Relaxed surfaces of LaIr2O6 (P-31m)

Miller indices refer to the conventional cell with roughly a = 5.3 Å, c = 5.1 Å. A slab's termination, or an adsorbate's site, needn't be the most stable one. Unless it was free, the lattice is the bulk crystal's, which may come from another functional.

A (10-11) slab (12 Ir, 6 La and 36 O atoms), relaxed in RPBE:
54
Lattice="5.3381 0 0 0 13.8956 0 0 0 24.8962" pbc="T T F"
O 0.99 0.062 7.888
O 3.659 7.009 7.888
O 2.067 2.826 8.025
O 4.736 9.774 8.025
Ir 2.491 1.091 8.451
Ir 5.16 8.039 8.451
O 0.886 6.273 8.674
O 3.555 13.221 8.674
O 4.355 1.692 9.157
La 0.045 3.886 9.161
O 1.686 8.64 9.157
La 2.714 10.834 9.161
Ir 2.577 6.844 9.507
Ir 5.246 13.792 9.507
O 3.338 4.996 9.966
O 0.668 11.944 9.966
O 1.65 0.715 10.174
O 4.319 7.662 10.174
O 0.963 3.857 11.252
O 3.632 10.805 11.252
O 1.899 6.604 11.403
O 4.568 13.552 11.403
Ir 2.673 4.792 11.849
Ir 0.004 11.74 11.849
O 3.658 3.058 12.206
O 0.989 10.006 12.206
La 2.669 0.796 12.448
La 0 7.744 12.448
O 4.349 5.481 12.69
O 1.68 12.429 12.69
Ir 5.334 3.747 13.047
Ir 2.665 10.695 13.047
O 0.77 1.936 13.493
O 3.439 8.883 13.493
O 1.706 4.682 13.644
O 4.375 11.63 13.644
O 3.688 0.877 14.722
O 1.019 7.825 14.722
O 4.67 3.543 14.931
O 2.001 10.491 14.931
Ir 0.092 1.695 15.389
Ir 2.761 8.643 15.389
La 2.624 4.653 15.735
O 3.652 6.847 15.739
La 5.293 11.601 15.735
O 0.983 13.795 15.739
O 1.783 2.266 16.222
O 4.452 9.214 16.222
Ir 2.847 0.5 16.445
Ir 0.178 7.448 16.445
O 0.602 5.714 16.871
O 3.271 12.661 16.871
O 4.348 1.53 17.008
O 1.679 8.478 17.008

A (10-11) slab with H added as an adsorbate (1 H, 24 Ir, 12 La and 72 O atoms, net moment 1.3 μB), relaxed in RPBE with the first 56 atoms held:
109
Lattice="10.6762 0 0 0 13.8956 0 0 0 24.8962" pbc="T T F"
O 0.99 0.062 6.638
O 6.328 0.062 6.638
O 3.659 7.009 6.638
O 8.997 7.009 6.638
O 2.067 2.826 6.775
O 7.405 2.826 6.775
O 4.736 9.774 6.775
O 10.074 9.774 6.775
Ir 2.491 1.091 7.201
Ir 7.829 1.091 7.201
Ir 5.16 8.039 7.201
Ir 10.498 8.039 7.201
O 0.886 6.273 7.424
O 6.224 6.273 7.424
O 3.555 13.221 7.424
O 8.893 13.221 7.424
O 4.355 1.692 7.907
O 9.693 1.692 7.907
La 0.045 3.886 7.911
La 5.383 3.886 7.911
O 1.686 8.64 7.907
O 7.024 8.64 7.907
La 2.714 10.834 7.911
La 8.052 10.834 7.911
Ir 2.577 6.844 8.257
Ir 7.915 6.844 8.257
Ir 5.246 13.792 8.257
Ir 10.584 13.792 8.257
O 3.338 4.996 8.716
O 8.676 4.996 8.716
O 0.668 11.944 8.716
O 6.007 11.944 8.716
O 1.65 0.715 8.924
O 6.988 0.715 8.924
O 4.319 7.662 8.924
O 9.657 7.662 8.924
O 0.963 3.857 10.002
O 6.301 3.857 10.002
O 3.632 10.805 10.002
O 8.97 10.805 10.002
O 1.899 6.604 10.153
O 7.237 6.604 10.153
O 4.568 13.552 10.153
O 9.907 13.552 10.153
Ir 2.673 4.792 10.599
Ir 8.011 4.792 10.599
Ir 0.004 11.74 10.599
Ir 5.342 11.74 10.599
O 3.658 3.058 10.956
O 8.996 3.058 10.956
O 0.989 10.006 10.956
O 6.327 10.006 10.956
La 2.669 0.796 11.198
La 8.007 0.796 11.198
La 0 7.744 11.198
La 5.338 7.744 11.198
O 4.35 5.478 11.434
O 9.688 5.482 11.446
O 7.017 12.435 11.439
O 1.677 12.436 11.459
Ir 10.672 3.741 11.799
Ir 5.339 3.752 11.8
Ir 2.66 10.689 11.798
Ir 8.004 10.701 11.803
O 3.398 8.873 12.239
O 0.75 1.925 12.257
O 6.161 1.961 12.265
O 8.795 8.9 12.261
O 1.701 4.669 12.386
O 7.043 4.705 12.396
O 4.368 11.624 12.386
O 9.705 11.644 12.384
O 3.717 0.871 13.479
O 9.056 0.85 13.515
O 1.029 7.762 13.464
O 6.304 7.892 13.481
O 4.681 3.545 13.679
O 9.989 3.525 13.68
O 2.012 10.462 13.68
O 7.337 10.515 13.685
Ir 0.066 1.689 14.139
Ir 5.412 1.716 14.144
Ir 2.77 8.6 14.138
Ir 8.045 8.668 14.149
O 3.699 6.844 14.415
La 7.964 4.622 14.48
La 2.556 4.671 14.518
La 5.173 11.501 14.52
La 10.575 11.571 14.515
O 8.906 6.846 14.602
O 6.263 13.75 14.577
O 0.934 13.823 14.703
O 1.773 2.281 14.96
O 7.108 2.341 15.019
O 4.434 9.187 14.99
O 9.76 9.244 14.994
Ir 8.028 0.52 15.136
Ir 0.098 7.482 15.143
Ir 2.812 0.514 15.174
Ir 5.537 7.399 15.24
O 0.655 5.729 15.519
O 3.306 12.665 15.565
O 8.794 12.751 15.588
O 5.881 5.701 15.744
O 1.668 8.462 15.718
O 4.336 1.515 15.773
O 6.961 8.505 15.795
O 9.723 1.527 15.956
H 10.204 0.865 16.491

A (10-11) slab (24 Ir, 12 La and 72 O atoms), relaxed in RPBE with the first 56 atoms held:
108
Lattice="10.6762 0 0 0 13.8956 0 0 0 24.8962" pbc="T T F"
O 0.99 0.062 6.638
O 6.328 0.062 6.638
O 3.659 7.009 6.638
O 8.997 7.009 6.638
O 2.067 2.826 6.775
O 7.405 2.826 6.775
O 4.736 9.774 6.775
O 10.074 9.774 6.775
Ir 2.491 1.091 7.201
Ir 7.829 1.091 7.201
Ir 5.16 8.039 7.201
Ir 10.498 8.039 7.201
O 0.886 6.273 7.424
O 6.224 6.273 7.424
O 3.555 13.221 7.424
O 8.893 13.221 7.424
O 4.355 1.692 7.907
O 9.693 1.692 7.907
La 0.045 3.886 7.911
La 5.383 3.886 7.911
O 1.686 8.64 7.907
O 7.024 8.64 7.907
La 2.714 10.834 7.911
La 8.052 10.834 7.911
Ir 2.577 6.844 8.257
Ir 7.915 6.844 8.257
Ir 5.246 13.792 8.257
Ir 10.584 13.792 8.257
O 3.338 4.996 8.716
O 8.676 4.996 8.716
O 0.668 11.944 8.716
O 6.007 11.944 8.716
O 1.65 0.715 8.924
O 6.988 0.715 8.924
O 4.319 7.662 8.924
O 9.657 7.662 8.924
O 0.963 3.857 10.002
O 6.301 3.857 10.002
O 3.632 10.805 10.002
O 8.97 10.805 10.002
O 1.899 6.604 10.153
O 7.237 6.604 10.153
O 4.568 13.552 10.153
O 9.907 13.552 10.153
Ir 2.673 4.792 10.599
Ir 8.011 4.792 10.599
Ir 0.004 11.74 10.599
Ir 5.342 11.74 10.599
O 3.658 3.058 10.956
O 8.996 3.058 10.956
O 0.989 10.006 10.956
O 6.327 10.006 10.956
La 2.669 0.796 11.198
La 8.007 0.796 11.198
La 0 7.744 11.198
La 5.338 7.744 11.198
O 4.352 5.48 11.433
O 1.683 12.432 11.437
O 7.018 12.429 11.441
O 9.688 5.484 11.45
Ir 10.672 3.741 11.793
Ir 5.338 3.751 11.802
Ir 2.661 10.694 11.798
Ir 8.008 10.696 11.798
O 0.714 1.916 12.237
O 3.397 8.875 12.244
O 6.138 1.95 12.258
O 8.795 8.893 12.254
O 1.706 4.668 12.387
O 7.048 4.694 12.4
O 4.376 11.63 12.398
O 9.712 11.631 12.389
O 9.044 0.832 13.459
O 3.662 0.918 13.482
O 1.043 7.774 13.459
O 6.315 7.877 13.482
O 10.007 3.522 13.683
O 4.678 3.552 13.677
O 2.018 10.478 13.683
O 7.323 10.502 13.677
Ir 0.122 1.662 14.14
Ir 5.393 1.716 14.145
Ir 2.788 8.615 14.141
Ir 8.053 8.662 14.145
O 3.703 6.853 14.419
O 1.042 13.8 14.434
La 8.015 4.594 14.469
La 2.549 4.681 14.518
La 5.277 11.555 14.489
La 10.615 11.614 14.5
O 8.916 6.845 14.599
O 6.251 13.776 14.58
O 1.779 2.242 14.978
O 7.11 2.3 14.983
O 4.449 9.194 14.986
O 9.767 9.255 14.98
Ir 8.118 0.53 15.131
Ir 0.104 7.499 15.131
Ir 2.878 0.471 15.24
Ir 5.543 7.404 15.24
O 0.667 5.746 15.513
O 8.682 12.688 15.519
O 9.68 1.523 15.713
O 5.882 5.708 15.738
O 1.674 8.478 15.711
O 3.234 12.657 15.723
O 4.317 1.56 15.793
O 6.971 8.503 15.794

A (10-11) slab with S added as an adsorbate (24 Ir, 12 La, 72 O and 1 S atoms, net moment 2.7 μB), relaxed in RPBE with the first 56 atoms held:
109
Lattice="10.6762 0 0 0 13.8956 0 0 0 24.8962" pbc="T T F"
O 0.99 0.062 6.638
O 6.328 0.062 6.638
O 3.659 7.009 6.638
O 8.997 7.009 6.638
O 2.067 2.826 6.775
O 7.405 2.826 6.775
O 4.736 9.774 6.775
O 10.074 9.774 6.775
Ir 2.491 1.091 7.201
Ir 7.829 1.091 7.201
Ir 5.16 8.039 7.201
Ir 10.498 8.039 7.201
O 0.886 6.273 7.424
O 6.224 6.273 7.424
O 3.555 13.221 7.424
O 8.893 13.221 7.424
O 4.355 1.692 7.907
O 9.693 1.692 7.907
La 0.045 3.886 7.911
La 5.383 3.886 7.911
O 1.686 8.64 7.907
O 7.024 8.64 7.907
La 2.714 10.834 7.911
La 8.052 10.834 7.911
Ir 2.577 6.844 8.257
Ir 7.915 6.844 8.257
Ir 5.246 13.792 8.257
Ir 10.584 13.792 8.257
O 3.338 4.996 8.716
O 8.676 4.996 8.716
O 0.668 11.944 8.716
O 6.007 11.944 8.716
O 1.65 0.715 8.924
O 6.988 0.715 8.924
O 4.319 7.662 8.924
O 9.657 7.662 8.924
O 0.963 3.857 10.002
O 6.301 3.857 10.002
O 3.632 10.805 10.002
O 8.97 10.805 10.002
O 1.899 6.604 10.153
O 7.237 6.604 10.153
O 4.568 13.552 10.153
O 9.907 13.552 10.153
Ir 2.673 4.792 10.599
Ir 8.011 4.792 10.599
Ir 0.004 11.74 10.599
Ir 5.342 11.74 10.599
O 3.658 3.058 10.956
O 8.996 3.058 10.956
O 0.989 10.006 10.956
O 6.327 10.006 10.956
La 2.669 0.796 11.198
La 8.007 0.796 11.198
La 0 7.744 11.198
La 5.338 7.744 11.198
O 4.368 5.475 11.357
O 9.698 5.487 11.422
O 7.003 12.488 11.393
O 1.657 12.418 11.662
Ir 0.006 3.749 11.779
Ir 5.349 3.777 11.791
Ir 2.677 10.573 11.838
Ir 7.991 10.783 11.797
O 6.096 1.966 12.237
O 3.367 8.734 12.157
O 0.717 1.916 12.279
O 8.909 9.068 12.292
O 1.718 4.651 12.387
O 7.062 4.69 12.382
O 4.38 11.549 12.388
O 9.679 11.753 12.357
O 3.681 0.858 13.427
O 1.032 7.499 13.403
O 6.443 7.977 13.398
O 8.916 0.929 13.6
O 9.964 3.594 13.609
O 4.62 3.592 13.655
O 7.222 10.73 13.653
O 2.065 10.083 13.757
O 4.163 6.554 14.039
Ir 2.935 8.179 14
La 0.658 11.799 14.038
Ir 5.374 1.751 14.11
Ir 8.046 8.916 14.116
Ir 10.618 1.815 14.189
O 6.288 0.004 14.412
O 8.908 7.137 14.361
La 2.709 4.727 14.49
La 5.217 11.806 14.497
La 8.177 4.82 14.637
O 0.763 0.1 14.862
O 4.425 8.874 14.923
O 1.686 2.411 14.974
O 6.998 2.401 14.963
Ir 2.664 0.634 15.095
Ir 0.162 7.183 15.091
Ir 5.743 7.332 15.149
O 9.5 9.959 15.189
O 3.063 12.643 15.181
Ir 8.045 0.716 15.404
O 2.129 7.061 15.507
O 4.279 1.509 15.686
O 10.34 5.494 15.724
O 6.96 8.658 15.733
O 9.469 1.878 15.835
O 6.161 5.719 15.844
S 10.522 9.043 16.075
O 7.928 13.2 16.407

A (10-11) slab (24 Ir, 12 La and 72 O atoms, net moment 1.5 μB), relaxed in RPBE with the first 56 atoms held:
108
Lattice="10.6762 0 0 0 13.8956 0 0 0 24.8962" pbc="T T F"
O 0.99 0.062 6.638
O 6.328 0.062 6.638
O 3.659 7.009 6.638
O 8.997 7.009 6.638
O 2.067 2.826 6.775
O 7.405 2.826 6.775
O 4.736 9.774 6.775
O 10.074 9.774 6.775
Ir 2.491 1.091 7.201
Ir 7.829 1.091 7.201
Ir 5.16 8.039 7.201
Ir 10.498 8.039 7.201
O 0.886 6.273 7.424
O 6.224 6.273 7.424
O 3.555 13.221 7.424
O 8.893 13.221 7.424
O 4.355 1.692 7.907
O 9.693 1.692 7.907
La 0.045 3.886 7.911
La 5.383 3.886 7.911
O 1.686 8.64 7.907
O 7.024 8.64 7.907
La 2.714 10.834 7.911
La 8.052 10.834 7.911
Ir 2.577 6.844 8.257
Ir 7.915 6.844 8.257
Ir 5.246 13.792 8.257
Ir 10.584 13.792 8.257
O 3.338 4.996 8.716
O 8.676 4.996 8.716
O 0.668 11.944 8.716
O 6.007 11.944 8.716
O 1.65 0.715 8.924
O 6.988 0.715 8.924
O 4.319 7.662 8.924
O 9.657 7.662 8.924
O 0.963 3.857 10.002
O 6.301 3.857 10.002
O 3.632 10.805 10.002
O 8.97 10.805 10.002
O 1.899 6.604 10.153
O 7.237 6.604 10.153
O 4.568 13.552 10.153
O 9.907 13.552 10.153
Ir 2.673 4.792 10.599
Ir 8.011 4.792 10.599
Ir 0.004 11.74 10.599
Ir 5.342 11.74 10.599
O 3.658 3.058 10.956
O 8.996 3.058 10.956
O 0.989 10.006 10.956
O 6.327 10.006 10.956
La 2.669 0.796 11.198
La 8.007 0.796 11.198
La 0 7.744 11.198
La 5.338 7.744 11.198
O 9.689 5.481 11.429
O 1.685 12.423 11.442
O 7.016 12.443 11.425
O 4.351 5.48 11.469
Ir 5.349 3.735 11.787
Ir 0.001 3.756 11.802
Ir 2.667 10.681 11.801
Ir 7.993 10.711 11.79
O 6.06 1.905 12.234
O 8.762 8.906 12.233
O 0.811 1.957 12.261
O 3.403 8.865 12.265
O 1.717 4.694 12.403
O 7.057 4.664 12.397
O 4.369 11.618 12.39
O 9.708 11.646 12.395
O 6.314 7.805 13.443
O 3.729 0.813 13.452
O 9.007 0.94 13.486
O 0.926 7.825 13.514
O 4.708 3.505 13.692
O 10.026 3.578 13.688
O 1.963 10.471 13.675
O 7.308 10.52 13.665
Ir 5.493 1.636 14.138
Ir 0.065 1.733 14.148
Ir 8.052 8.651 14.108
Ir 2.657 8.626 14.158
O 8.945 6.895 14.347
La 2.803 4.537 14.401
O 6.41 13.78 14.43
La 7.936 4.7 14.522
La 5.243 11.614 14.511
La 10.624 11.554 14.488
O 0.917 13.796 14.58
O 3.521 6.832 14.66
O 7.133 2.225 14.989
O 1.792 2.322 14.979
O 4.358 9.215 15.012
O 9.725 9.246 14.951
Ir 2.784 0.539 15.119
Ir 5.406 7.493 15.132
Ir 8.245 0.465 15.247
Ir 0.076 7.452 15.292
O 5.963 5.747 15.504
O 3.335 12.687 15.509
O 4.363 1.507 15.701
O 6.969 8.495 15.701
O 8.602 12.659 15.745
O 9.669 1.571 15.797
O 1.536 8.526 15.805
O 0.05 5.871 16.062
